Relaxed structures: amorphous Ga15Ge7Si6Te43.9Se28.1

A learned potential made each cell by melting and quenching, and set its density. DFT then relaxed only the atoms.

A cell of the glass (Ga12Ge6Se23Si5Te36), relaxed in r2SCAN-D3:
82
Lattice="13.9185 0 0 0 13.9185 0 0 0 13.9185" pbc="T T T"
Se 5.808 3.393 0.184
Ga 3.447 2.641 0.264
Se 4.639 10.45 0.434
Ga 2.866 6.818 0.49
Ge 7.323 12.467 0.556
Te 13.026 6.318 1.096
Se 8.573 0.609 1.243
Se 5 6.526 1.718
Te 11.124 8.196 1.705
Te 9.556 4.21 1.881
Te 0.566 12.218 2.046
Si 12.217 13.269 2
Te 1.199 8.167 2.088
Ga 5.225 8.891 2.145
Se 2.99 1.416 2.28
Se 10.606 11.859 2.761
Te 7.657 9.238 2.979
Te 6.622 11.92 3.07
Te 9.319 6.645 3.205
Te 12.364 1.506 3.312
Te 1.638 5.213 3.529
Ga 8.852 13.322 3.546
Te 3.316 9.225 3.885
Ge 3.073 3.039 3.97
Ge 3.974 6.42 4.106
Se 5.27 4.048 4.367
Se 12.363 5.072 4.73
Te 0.944 12.27 4.803
Se 8.873 0.481 5.609
Te 12.751 0.128 5.669
Te 10.293 3.903 5.709
Se 2.718 2.008 6.067
Te 1.044 7.556 6.107
Te 5.077 13.043 6.207
Te 8.813 10.393 6.333
Ge 4.902 6.889 6.524
Ga 4.511 3.473 6.652
Si 12.996 6.045 6.709
Se 7.353 6.447 6.738
Ga 7.592 12.791 6.894
Ga 11.966 2.553 7.25
Se 11.332 7.427 7.394
Se 4.943 9.015 7.618
Ga 7.29 8.748 7.715
Se 6.513 2.596 7.762
Se 3.854 5.352 7.99
Te 1.902 11.432 8.168
Te 13.732 4.207 8.25
Ga 7.302 4.775 8.536
Te 12.077 11.133 8.604
Te 1.275 8.469 8.715
Te 3.94 13.289 8.651
Ga 9.452 11.088 8.825
Te 11.09 0.822 8.985
Ga 12.537 8.584 9.129
Se 7.976 12.863 9.271
Te 9.758 4.685 9.371
Se 8.761 8.886 9.826
Te 2.976 2.619 10.017
Te 13.612 0.871 10.076
Ga 0.113 12.22 10.077
Ge 5.654 2.262 10.229
Se 6.185 4.784 10.744
Se 5.507 10.506 10.914
Ge 8.397 4.071 11.466
Te 12.38 7.647 11.56
Si 7.498 9.664 11.61
Se 8.49 1.759 11.97
Te 12.024 3.842 12.003
Te 2.784 0.948 12.191
Se 3.189 7.718 12.165
Te 1.011 11.052 12.206
Si 4.906 9.05 12.595
Se 6.875 7.851 12.82
Te 12.439 10.082 12.851
Te 9.042 11.162 12.97
Se 5.653 13.603 13.226
Te 9.795 5.402 13.282
Te 1.877 4.602 13.494
Te 11.982 13.826 13.464
Si 6.939 1.524 13.669
Te 13.201 2.414 13.911

A cell of the glass (Ga12Ge5Se22Si5Te35), relaxed in r2SCAN-D3:
79
Lattice="13.7493 0 0 0 13.7493 0 0 0 13.7493" pbc="T T T"
Ga 0.044 4.385 0.057
Se 4.801 7.08 0.126
Ga 0.812 8.101 0.231
Ge 3.642 11.072 0.264
Se 3.831 13.545 0.366
Te 12.09 13.38 0.867
Se 5.551 3.484 1.047
Te 8.456 6.227 1.005
Se 1.367 2.539 1.057
Si 6.014 5.696 1.489
Te 8.001 8.858 1.701
Te 12.347 5.048 2.08
Si 3.785 7.752 2.105
Te 6.964 0.078 2.328
Se 9.123 3.319 2.322
Se 1.63 7.089 2.262
Si 6.97 2.585 2.582
Te 4.13 10.205 2.661
Ga 13.508 2.868 2.89
Te 11.841 0.908 3.294
Te 10.227 9.037 3.344
Te 9.317 11.69 3.336
Te 5.156 6.409 3.735
Te 1.527 12.772 3.963
Si 8.804 3.866 4.549
Se 1.487 3.158 4.712
Se 6.658 3.061 4.785
Se 13.486 9.485 5.022
Se 8.884 6.066 5.136
Te 5.214 13.249 5.07
Ga 1.555 0.93 5.696
Se 10.466 2.908 5.745
Se 12.656 6.02 5.743
Ge 1.139 11.125 5.914
Te 9.666 12.653 5.904
Te 3.435 9.914 6.353
Ga 0.68 4.59 6.572
Ga 10.564 5.196 6.631
Te 2.92 5.894 6.563
Ge 7.225 13.011 6.825
Ga 12.666 8.195 6.874
Te 13.162 0.749 7.192
Te 3.831 0.5 7.269
Se 10.394 8.64 7.298
Te 6.444 5.736 7.511
Ge 2.607 7.976 8.002
Te 7.364 1.491 8.224
Se 6.65 11.239 8.29
Ga 4.317 11.71 8.309
Te 0.462 12.14 8.281
Te 9.999 0.977 8.663
Te 0.199 3.327 8.766
Se 0.344 8.211 8.906
Se 10.25 4.872 8.997
Te 4.719 4.647 9.436
Ga 8.054 5.844 9.555
Ga 10.286 8.773 9.652
Ge 0.069 5.869 10.047
Te 4.055 8.295 10.101
Te 2.803 10.785 10.19
Se 4.961 0.181 10.693
Te 8.046 8.185 10.735
Te 11.635 10.747 10.664
Te 11.366 6.495 10.977
Te 6.857 4.086 11.105
Te 10.275 0.164 11.308
Se 1.139 13.702 11.544
Si 3.199 0.855 11.968
Se 3.172 3.029 12.026
Se 12.65 3.019 12.047
Te 1.526 6.07 12.34
Te 10.15 2.638 12.557
Ga 5.837 12.936 12.686
Se 5.592 10.541 12.763
Te 10.599 10.248 13.147
Ga 0.02 1.134 13.316
Te 1.172 10.562 13.373
Se 7.863 0.033 13.673
Te 11.874 7.858 13.693

A cell of the glass (Ga12Ge6Se23Si5Te35), relaxed in r2SCAN-D3:
81
Lattice="13.8531 0 0 0 13.8531 0 0 0 13.8531" pbc="T T T"
Si 2.845 9.937 0.004
Se 5.061 5.879 0.272
Ga 5.17 12.679 0.461
Te 1.63 3.612 0.562
Se 2.046 7.803 0.839
Ga 2.959 1.486 1.249
Te 11.949 9.673 1.46
Se 1.847 11.35 1.501
Te 9.616 3.39 1.62
Ge 10.477 5.879 1.568
Se 5.34 2.14 1.655
Te 9.38 13.482 1.702
Ga 5.32 4.487 2.201
Se 12.787 5.956 2.174
Ge 0.631 9.415 2.195
Ga 12.01 2.269 2.377
Te 8.542 7.429 2.629
Ge 3.17 7.211 3.041
Te 5.784 12.321 2.959
Se 1.937 0.604 3.222
Se 4.766 8.946 3.465
Te 11.374 0.053 3.574
Se 3.544 5.033 3.744
Te 7.679 4.31 3.817
Te 13.088 4.086 3.874
Ge 3.863 13.503 4.189
Te 9.963 8.941 4.402
Te 1.219 8.17 4.583
Te 7.402 1.653 4.973
Si 3.458 9.45 5.304
Te 4.79 1.619 5.642
Te 12.723 11.069 5.573
Te 11.404 7.103 6.009
Te 3.016 11.795 6.023
Se 10.022 3.426 6.317
Te 6.963 6.038 6.252
Se 0.423 0.923 6.621
Te 7.38 11.952 6.749
Se 3.211 4.211 7.243
Si 13.173 12.907 7.261
Se 10.957 0.023 7.381
Ge 12.168 9.204 7.355
Te 13.496 4.961 7.577
Te 4.051 8.492 7.554
Ge 8.34 4.31 7.705
Ga 4.768 5.871 7.707
Ga 9.57 11.992 8.201
Ga 11.282 3.929 8.32
Se 6.829 2.646 8.601
Te 0.45 8.666 8.757
Se 10.51 9.916 8.884
Ga 0.152 1.064 9.058
Ga 1.696 4.306 9.076
Si 6.75 11.985 9.171
Se 9.614 5.325 9.4
Te 11.325 1.475 9.509
Te 0.177 12.321 9.503
Te 4.523 12.832 9.904
Se 5.658 5.946 10.013
Te 6.549 9.463 9.977
Se 8.577 12.786 10.248
Se 1.377 2.409 10.46
Si 6.311 3.8 10.496
Te 12.66 8.189 10.934
Te 2.503 6.101 10.964
Ga 4.457 10.629 11.258
Se 4.596 2.605 11.561
Te 13.658 5.72 11.75
Se 2.166 9.982 11.721
Te 8.334 9.777 12.081
Te 8.079 3.654 12.306
Te 7.975 7.058 12.733
Ga 3.53 4.477 12.847
Te 10.659 6.495 12.91
Te 12.256 10.931 12.894
Se 7.057 13.553 13.158
Ga 6.332 1.975 13.26
Te 10.968 13.589 13.27
Se 3.127 13.569 13.486
Se 5.131 10.197 13.665
Te 13.025 1.691 13.817

A cell of the glass (Ga12Ge5Se22Si5Te35), relaxed in r2SCAN-D3:
79
Lattice="13.7493 0 0 0 13.7493 0 0 0 13.7493" pbc="T T T"
Se 8.887 4.332 0.103
Se 3.94 7.195 0.052
Se 2.112 1.143 0.337
Si 2.921 3.219 0.275
Te 13.449 8.031 0.445
Te 8.293 10.998 0.739
Ga 5.199 5.179 0.798
Te 10.843 7.533 1.139
Te 11.859 1.657 1.357
Te 7.526 5.875 1.644
Te 4.306 11.908 1.736
Ga 9.907 3.227 1.964
Te 6.002 9.746 2.017
Ga 10.139 9.855 2.308
Se 3.606 4.14 2.35
Te 8.336 13.231 2.54
Te 1.283 8.411 2.603
Se 11.997 11.272 2.561
Ga 10.976 13.425 2.807
Te 7.809 2.323 3.333
Ge 2.631 6.256 3.334
Te 11.096 5.314 3.394
Se 1.371 1.734 3.678
Te 4.888 7.309 3.917
Ga 4.056 12.192 4.314
Te 8.923 8.796 4.383
Te 1.315 11.749 4.508
Se 4.807 0.691 5.027
Ge 0.188 0.347 5.219
Te 11.421 0.596 5.286
Te 7.418 4.271 5.326
Te 1.268 5.287 5.292
Ge 2.773 1.91 5.585
Te 8.322 11.154 5.639
Te 5.332 10.381 5.734
Te 9.962 4.966 5.855
Te 3.616 4.252 6.239
Te 0.329 10.13 6.614
Te 10.87 10.651 6.734
Se 1.346 0.925 7.212
Ga 5.513 0.223 7.357
Se 2.984 7.768 7.446
Se 7.851 0.705 7.55
Te 12.546 6.882 7.597
Te 7.135 7.687 7.956
Te 4.518 11.707 8.024
Se 11.42 3 8.168
Ga 1.222 6.705 8.624
Te 11.041 12.654 8.615
Si 12.562 4.806 9.027
Ga 4.741 7.609 8.981
Se 1.028 4.351 9.137
Te 0.914 11.161 9.124
Te 4.667 1.925 9.202
Si 7.196 1.751 9.478
Se 8.047 3.889 9.651
Se 10.682 8.802 9.951
Si 10.189 3.266 10.112
Ge 8.294 8.728 10.058
Si 10.293 11.01 10.42
Se 7.999 11.085 10.392
Se 4.555 5.665 10.485
Se 4.714 9.441 10.696
Te 13.475 1.02 10.783
Ga 2.304 9.619 10.756
Se 11.359 5.027 10.99
Se 1.047 7.598 10.977
Te 3.722 13.337 10.962
Te 10.284 1.102 11.446
Ga 13.389 12.317 11.463
Ge 2.192 1.733 11.598
Te 7.474 0.632 11.674
Ga 2.65 6.066 12.007
Ga 5.442 7.474 11.971
Te 7.946 7.536 12.326
Se 11.383 11.421 12.397
Te 1.905 11.466 12.586
Se 5.001 3.302 13.091
Se 1.27 4.506 13.126

A cell of the glass (Ga12Ge6Se22Si4Te35), relaxed in r2SCAN-D3:
79
Lattice="13.7511 0 0 0 13.7511 0 0 0 13.7511" pbc="T T T"
Te 10.245 2.578 0.141
Te 0.825 13.678 0.223
Te 6.128 13.124 0.517
Te 10.348 13.613 0.486
Te 11.254 8.455 0.828
Se 4.639 6.997 1.033
Te 9.134 10.304 1.032
Ga 6.436 3.583 1.583
Se 4.228 2.724 1.679
Se 13.162 4.747 1.781
Ga 12.634 13.207 1.829
Ga 11.416 3.241 2.326
Te 5.331 9.564 3.024
Se 7.566 1.855 3.058
Se 2.511 5.652 3.218
Te 2.128 9.003 3.163
Te 11.573 11.222 3.217
Te 9.62 13.26 3.374
Si 0.739 4.337 3.534
Se 6.308 5.245 3.543
Te 1.789 11.669 3.467
Te 5.215 12.147 3.486
Se 1.123 1.982 3.64
Se 9.989 4.849 3.588
Te 12.188 1.201 3.842
Ga 4.149 3.931 3.774
Ge 7.981 3.736 4.377
Se 11.894 7.766 4.551
Se 8.249 8.501 5.221
Ga 11.482 5.55 5.415
Ge 5.832 8.66 5.562
Se 0.018 4.64 5.685
Ge 1.567 11.132 6.039
Ga 1.367 2.447 6.091
Te 2.164 8.611 6.126
Te 3.861 2.986 6.196
Se 7.441 3.667 6.689
Se 9.413 11.94 6.674
Te 4.901 6.658 6.944
Se 5.791 10.613 6.922
Te 12.805 11.386 6.901
Te 12.011 8.726 6.959
Ge 8.088 10.039 7.014
Se 3.076 12.63 7.109
Se 10.236 1.35 7.257
Se 10.779 5.217 7.663
Ge 7.42 6.246 7.656
Si 9.466 3.365 7.828
Te 0.043 1.203 7.937
Se 6.231 0.486 7.976
Ga 8.492 13.618 8.145
Si 1.672 13.221 8.828
Te 8.645 8.753 9.183
Te 2.193 9.197 9.24
Te 0.797 4.952 9.383
Ga 0.434 11.209 9.359
Te 3.407 4.066 9.576
Te 6.541 4.778 9.752
Ga 5.373 13.52 10.055
Te 12.012 7.908 10.225
Te 8.995 3.539 10.266
Ge 0.806 7.289 10.484
Se 5.413 11.12 10.487
Te 2.96 0.311 10.788
Ga 7.737 10.553 10.754
Te 9.072 12.911 10.771
Te 12.434 10.969 11.25
Se 4.802 7.464 11.331
Te 7.015 0.766 11.918
Te 12.788 13.707 11.916
Te 3.688 3.545 12.352
Te 10.715 6.844 12.504
Ga 5.259 5.576 12.877
Te 1.172 7.155 13.049
Te 7.359 9.107 12.969
Ga 5.366 10.991 12.962
Si 3.53 8.053 13.128
Se 7.419 4.663 13.502
Se 3.156 10.268 13.476

A cell of the glass (Ga12Ge6Se23Si5Te35), relaxed in r2SCAN-D3:
81
Lattice="13.8531 0 0 0 13.8531 0 0 0 13.8531" pbc="T T T"
Ga 13.785 10.941 0.017
Se 8.901 12.053 0.215
Se 5.417 6.206 0.295
Se 8.164 8.537 1.049
Te 2.081 12.062 0.976
Si 12.652 4.831 1.092
Ge 0.821 0.382 1.27
Se 1.071 4.96 1.302
Ga 9.751 2.681 1.504
Se 11.636 6.792 1.683
Te 4.355 9.509 1.682
Ga 7.294 13.272 1.675
Se 8.525 4.736 1.888
Si 6.215 7.777 1.852
Te 12.146 10.832 2.106
Se 4.902 3.348 2.247
Te 12.148 13.579 2.233
Se 11.969 3.062 2.396
Se 8.455 1.217 2.994
Te 4.31 1.038 3.192
Ga 7.078 3.292 3.193
Te 1.653 1.687 3.456
Se 6.453 11.922 3.475
Se 6.652 7.221 4
Te 2.949 5.823 4.181
Te 0.593 7.292 4.626
Te 8.447 12.231 5.045
Ga 4.602 7.626 5.184
Se 3.497 9.755 5.192
Te 10.035 4.096 5.401
Te 1.207 13.702 5.464
Se 0.119 3.693 5.643
Te 12.115 10.76 5.698
Te 7.172 3.995 5.78
Te 11.165 8.217 5.925
Te 10.677 1.527 6.132
Ge 2.669 3.694 6.128
Te 7.653 10.126 6.602
Te 6.445 1.528 6.658
Ge 0.224 5.874 6.723
Ge 13.191 1.832 7.206
Si 3.914 9.519 7.411
Se 5.273 7.707 7.516
Te 11.133 12.382 7.729
Se 2.309 5.527 7.899
Se 0.741 12.341 8.043
Te 12.066 6.646 8.113
Se 4.583 11.583 8.17
Te 8.781 7.368 8.608
Ga 8.941 11.234 8.599
Se 2.494 1.894 8.863
Se 2.228 9.158 8.97
Si 2.531 11.405 9.138
Ga 7.215 1.797 9.187
Te 9.284 3.306 9.286
Te 12.74 3.704 9.307
Ga 1.457 3.943 9.631
Ge 1.07 0.196 9.709
Te 5.353 5.066 9.678
Te 7.533 13.089 9.972
Ga 7.908 5.33 10.052
Te 9.447 9.335 10.379
Te 12.611 0.95 10.664
Te 5.476 2.647 10.969
Se 2.348 12.547 11.1
Te 6.103 9.411 11.441
Se 2.213 5.062 11.62
Te 12.242 12.156 11.961
Se 8.636 5.777 12.316
Ga 7.892 13.702 12.517
Se 12.478 4.324 12.732
Te 9.79 1.829 12.832
Te 0.263 8.629 12.757
Te 3.729 9.118 12.846
Ga 7.175 7.598 12.913
Te 1.803 1.677 13.104
Si 0.873 4.02 13.091
Te 11.52 7.945 13.234
Te 5.65 0.181 13.709
Ge 7.032 4.233 13.672
Ga 10.864 13.442 13.759
